Relaxed structures: Cmcm InVO4(010) on P42/mnm TiO2(110)

1 cell of InVO4(010) on 2 of TiO2(110), with [100] along [001]; the film is strained by +2.9% and −2.0% in the plane and +0.1% along its normal. The learned potential PET-MAD placed the film on the substrate, for up to three pairs of terminations. DFT then relaxed up to 6 Å on each side of the interface, with the rest of the substrate held and the rest of the film rigid, and the same atoms of each slab alone.

The interface (10 In, 88 O, 24 Ti and 10 V atoms), relaxed in r2SCAN+rVV10:
132
Lattice="5.9148 0 0 0 6.4877 0 0 0 56" pbc="T T F"
O 0.01 6.484 7.54
O 2.968 6.484 7.54
Ti 1.497 0.003 8.602
Ti 4.454 0.003 8.602
O 1.484 2.026 8.668
O 4.441 2.026 8.668
O 1.485 4.46 8.674
O 4.442 4.46 8.674
Ti 0.004 3.245 8.995
Ti 2.961 3.245 8.995
O 0 0.003 10.079
O 2.958 0.003 10.079
O 0 3.242 10.793
O 2.957 3.242 10.793
Ti 0.012 6.487 11.93
Ti 2.969 6.487 11.93
O 1.478 1.298 12.04
O 4.436 1.298 12.04
O 1.478 5.187 12.039
O 4.435 5.187 12.039
Ti 1.478 3.243 12.151
Ti 4.436 3.243 12.151
O 0 3.244 13.327
O 2.957 3.244 13.327
O 0 0 14.031
O 2.957 0 14.031
Ti 1.479 0 15.301
Ti 4.436 0 15.301
O 1.479 1.974 15.301
O 4.436 1.974 15.301
Ti 0 3.244 15.301
Ti 2.957 3.244 15.301
O 1.479 4.514 15.301
O 4.436 4.514 15.301
O 0 0 16.571
O 2.957 0 16.571
O 0 3.244 17.275
O 2.957 3.244 17.275
Ti 0 0 18.545
Ti 2.957 0 18.545
O 1.479 1.27 18.545
O 4.436 1.27 18.545
Ti 1.479 3.244 18.545
Ti 4.436 3.244 18.545
O 1.479 5.218 18.545
O 4.436 5.218 18.545
O 0 3.244 19.814
O 2.957 3.244 19.814
O 0 0 20.518
O 2.957 0 20.518
Ti 1.488 0.05 21.706
Ti 4.416 0.051 21.719
O 1.482 1.956 21.782
O 4.435 1.956 21.782
O 1.474 4.536 21.812
O 4.442 4.536 21.812
Ti 2.954 3.277 21.89
Ti 5.912 3.28 21.887
O 0.001 0.041 23.023
O 2.96 0.004 23.071
O 0.001 3.196 23.776
O 2.959 3.205 23.76
Ti 0.003 0.021 24.805
Ti 2.96 6.418 24.955
O 1.418 5.23 25.065
O 4.501 5.23 25.066
O 1.475 1.213 25.186
O 4.444 1.213 25.187
Ti 1.476 3.224 25.206
Ti 4.442 3.224 25.206
O 2.959 3.332 26.259
O 0.002 3.212 26.391
O 2.958 6.181 26.981
O 2.958 1.96 28.378
V 2.958 0.358 28.468
O 1.325 0.061 29.197
O 4.591 0.061 29.197
In 0.001 1.74 29.34
O 1.337 3.382 29.524
O 4.579 3.382 29.524
In 0.001 4.968 29.456
V 2.958 3.247 30.317
O 2.958 1.927 31.326
O 2.958 4.575 31.327
O 0.001 1.449 31.454
O 0 5.181 31.55
V 0 0.101 32.413
O 1.518 0.096 33.311
O 4.397 0.098 33.311
In 2.957 1.719 33.487
In 2.958 4.964 33.49
O 1.518 3.341 33.665
O 4.396 3.341 33.665
V 0 3.341 34.605
O 2.959 1.414 35.6
O 0 2.022 35.6
O 0.001 4.656 35.604
O 2.957 5.263 35.605
V 2.958 0.097 36.597
O 1.44 0.098 37.537
O 4.475 0.096 37.537
In 0 1.719 37.713
In 0.001 4.964 37.717
O 1.439 3.341 37.892
O 4.476 3.341 37.891
V 2.958 3.341 38.831
O 0.001 1.414 39.826
O 2.957 2.022 39.826
O 2.958 4.656 39.83
O 5.914 5.263 39.831
V 0 0.097 40.823
O 1.518 0.096 41.763
O 4.397 0.098 41.763
In 2.957 1.719 41.939
In 2.958 4.964 41.943
O 1.518 3.341 42.117
O 4.396 3.341 42.118
V 0.001 3.342 43.02
O 0.001 1.962 43.931
O 0.001 4.723 43.931
O 2.954 1.421 44.106
O 2.956 5.263 44.107
V 2.953 0.098 45.101
O 1.38 0.097 46.01
O 4.525 0.098 46.012
In 5.91 1.754 46.041
In 5.908 4.931 46.041
O 1.342 3.344 46.346
O 4.561 3.343 46.336
V 2.954 3.335 47.316
O 2.955 1.992 48.2
O 2.958 4.653 48.237

The strained slab of Cmcm InVO4(010) alone (10 In, 40 O and 10 V atoms), relaxed in r2SCAN+rVV10:
60
Lattice="5.9148 0 0 0 6.4877 0 0 0 34.56" pbc="T T F"
O 2.958 1.382 6.797
O 2.958 5.196 6.909
V 2.96 0.084 7.741
O 1.353 0.112 8.719
O 4.57 0.112 8.715
In 0.004 1.697 8.977
O 1.391 3.351 9.014
O 4.53 3.351 9.014
In 0.004 5.009 8.97
V 2.961 3.357 9.916
O 2.961 2.034 10.914
O 2.961 4.68 10.915
O 0.004 1.492 11.089
O 0.003 5.215 11.083
V 0.004 0.108 11.993
O 1.522 0.107 12.899
O 4.401 0.109 12.899
In 2.961 1.73 13.074
In 2.962 4.975 13.078
O 1.522 3.352 13.252
O 4.4 3.352 13.253
V 0.004 3.352 14.192
O 2.962 1.425 15.188
O 0.003 2.033 15.187
O 0.005 4.667 15.191
O 2.96 5.274 15.192
V 2.961 0.107 16.184
O 1.443 0.109 17.125
O 4.479 0.107 17.125
In 0.003 1.73 17.3
In 0.004 4.975 17.304
O 1.443 3.352 17.479
O 4.479 3.352 17.478
V 2.961 3.352 18.418
O 0.005 1.425 19.414
O 2.961 2.033 19.413
O 2.962 4.667 19.417
O 0.003 5.274 19.418
V 0.004 0.107 20.41
O 1.522 0.107 21.351
O 4.401 0.109 21.351
In 2.961 1.73 21.526
In 2.962 4.975 21.53
O 1.522 3.352 21.704
O 4.4 3.352 21.705
V 0.004 3.353 22.607
O 0.004 1.973 23.519
O 0.004 4.734 23.519
O 2.958 1.432 23.694
O 2.959 5.274 23.694
V 2.957 0.109 24.689
O 1.384 0.108 25.597
O 4.529 0.109 25.599
In 5.914 1.765 25.629
In 5.912 4.942 25.629
O 1.345 3.355 25.933
O 4.564 3.354 25.924
V 2.958 3.346 26.903
O 2.959 2.002 27.787
O 2.961 4.664 27.824
